Relaxed structures: Nb8Pt

The outermost plane of Nb on both faces of a (110) film of Nb8Pt was replaced by Ti, Mo or Ta. The film has 18 atoms in its cell. They relaxed, at the in-plane lattice that an earlier step gave it.

A (110) film of Nb8Pt, about 14 Å thick, relaxed in PBEsol:
18
Lattice="7.0252 0 0 -0.7865 3.2298 0 0 0 24.3624" pbc="T T F"
Nb 0 0 6.549
Nb 4.446 1.083 6.602
Nb 1.793 2.147 6.602
Nb 2.182 0.531 8.776
Pt -0.393 1.615 8.774
Nb 4.057 2.699 8.776
Nb 4.443 1.082 11.029
Nb 1.795 2.148 11.029
Nb 0 0 11.061
Nb 2.189 0.533 13.333
Nb -0.393 1.615 13.302
Nb 4.05 2.697 13.333
Pt 0 0 15.589
Nb 4.45 1.084 15.586
Nb 1.789 2.146 15.586
Nb 2.186 0.532 17.76
Nb -0.393 1.615 17.814
Nb 4.053 2.697 17.76

A (110) film of Nb8Pt, about 14 Å thick, relaxed in r2SCAN:
18
Lattice="7.0252 0 0 -0.7865 3.2298 0 0 0 24.3624" pbc="T T F"
Nb 0 0 6.448
Nb 4.437 1.08 6.494
Nb 1.802 2.149 6.494
Nb 2.187 0.533 8.715
Pt -0.393 1.615 8.7
Nb 4.051 2.697 8.715
Nb 0 0 11.038
Nb 4.446 1.083 11.009
Nb 1.792 2.147 11.009
Nb -0.393 1.615 13.325
Nb 2.186 0.532 13.353
Nb 4.053 2.698 13.353
Nb 4.445 1.082 15.647
Nb 1.794 2.148 15.647
Pt 0 0 15.663
Nb 2.195 0.535 17.868
Nb -0.393 1.615 17.914
Nb 4.043 2.695 17.868

A (110) film of Nb8Pt, about 14 Å thick, with Ti for the outermost Nb, relaxed in PBEsol:
18
Lattice="7.0252 0 0 -0.7865 3.2298 0 0 0 24.2659" pbc="T T F"
Ti 4.403 1.072 6.642
Ti 1.836 2.158 6.642
Ti 0 0 6.669
Nb 2.201 0.536 8.719
Pt -0.393 1.615 8.711
Nb 4.038 2.694 8.719
Nb 0 0 11.01
Nb 4.445 1.082 10.98
Nb 1.794 2.147 10.98
Nb 2.187 0.533 13.286
Nb -0.393 1.615 13.256
Nb 4.052 2.697 13.286
Nb 4.431 1.079 15.547
Nb 1.808 2.151 15.547
Pt 0 0 15.555
Ti 2.229 0.543 17.624
Ti -0.393 1.615 17.597
Ti 4.009 2.687 17.624

A (110) film of Nb8Pt, about 14 Å thick, with Ti for the outermost Nb, relaxed in r2SCAN:
18
Lattice="7.0252 0 0 -0.7865 3.2298 0 0 0 24.2659" pbc="T T F"
Ti 4.398 1.071 6.524
Ti 1.841 2.159 6.524
Ti 0 0 6.587
Nb 2.206 0.537 8.652
Pt -0.393 1.615 8.654
Nb 4.033 2.693 8.652
Nb 0 0 10.986
Nb 4.444 1.082 10.956
Nb 1.795 2.148 10.956
Nb 2.188 0.533 13.31
Nb -0.393 1.615 13.28
Nb 4.051 2.697 13.31
Pt 0 0 15.612
Nb 4.426 1.078 15.614
Nb 1.812 2.152 15.614
Ti 2.234 0.544 17.742
Ti -0.393 1.615 17.679
Ti 4.004 2.686 17.742

A (110) film of Nb8Pt, about 14 Å thick, with Mo for the outermost Nb, relaxed in PBEsol:
18
Lattice="7.0252 0 0 -0.7865 3.2298 0 0 0 24.2659" pbc="T T F"
Mo 0 0 6.487
Mo 4.63 1.128 6.7
Mo 1.608 2.102 6.7
Nb 2.152 0.524 8.682
Nb 4.087 2.706 8.682
Pt -0.393 1.615 8.774
Nb 0 0 10.991
Nb 4.443 1.082 10.978
Nb 1.796 2.148 10.978
Nb 2.189 0.533 13.288
Nb -0.393 1.615 13.275
Nb 4.049 2.697 13.288
Pt 0 0 15.492
Nb 4.48 1.091 15.584
Nb 1.759 2.139 15.584
Mo 2.002 0.487 17.566
Mo 4.237 2.742 17.566
Mo -0.393 1.615 17.779

A (110) film of Nb8Pt, about 14 Å thick, with Mo for the outermost Nb, relaxed in r2SCAN:
18
Lattice="7.0252 0 0 -0.7865 3.2298 0 0 0 24.2659" pbc="T T F"
Mo 0 0 6.391
Mo 4.623 1.126 6.616
Mo 1.615 2.104 6.616
Nb 2.15 0.523 8.618
Nb 4.089 2.706 8.618
Pt -0.393 1.615 8.721
Nb 0 0 10.97
Nb 4.443 1.082 10.959
Nb 1.796 2.148 10.959
Nb 2.189 0.533 13.307
Nb -0.393 1.615 13.296
Nb 4.049 2.697 13.307
Pt 0 0 15.545
Nb 4.482 1.091 15.648
Nb 1.756 2.138 15.648
Mo 2.009 0.489 17.65
Mo 4.23 2.741 17.65
Mo -0.393 1.615 17.875

A (110) film of Nb8Pt, about 14 Å thick, with Ta for the outermost Nb, relaxed in PBEsol:
18
Lattice="7.0252 0 0 -0.7865 3.2298 0 0 0 24.2659" pbc="T T F"
Ta 0 0 6.518
Ta 4.424 1.077 6.523
Ta 1.815 2.153 6.523
Nb 2.19 0.533 8.716
Pt -0.393 1.615 8.704
Nb 4.049 2.697 8.716
Nb 0 0 11.012
Nb 4.444 1.082 10.982
Nb 1.795 2.148 10.982
Nb 2.188 0.533 13.284
Nb -0.393 1.615 13.254
Nb 4.051 2.697 13.284
Nb 4.442 1.082 15.549
Nb 1.797 2.148 15.549
Pt 0 0 15.562
Ta 2.208 0.538 17.743
Ta -0.393 1.615 17.748
Ta 4.031 2.692 17.743

A (110) film of Nb8Pt, about 14 Å thick, with Ta for the outermost Nb, relaxed in r2SCAN:
18
Lattice="7.0252 0 0 -0.7865 3.2298 0 0 0 24.2659" pbc="T T F"
Ta 0 0 6.42
Ta 4.421 1.077 6.431
Ta 1.817 2.153 6.431
Pt -0.393 1.615 8.627
Nb 2.194 0.534 8.657
Nb 4.045 2.696 8.657
Nb 0 0 10.988
Nb 4.447 1.083 10.96
Nb 1.792 2.147 10.96
Nb 2.185 0.532 13.306
Nb -0.393 1.615 13.277
Nb 4.053 2.698 13.306
Pt 0 0 15.639
Nb 4.438 1.081 15.609
Nb 1.801 2.149 15.609
Ta 2.211 0.538 17.835
Ta -0.393 1.615 17.846
Ta 4.028 2.692 17.835
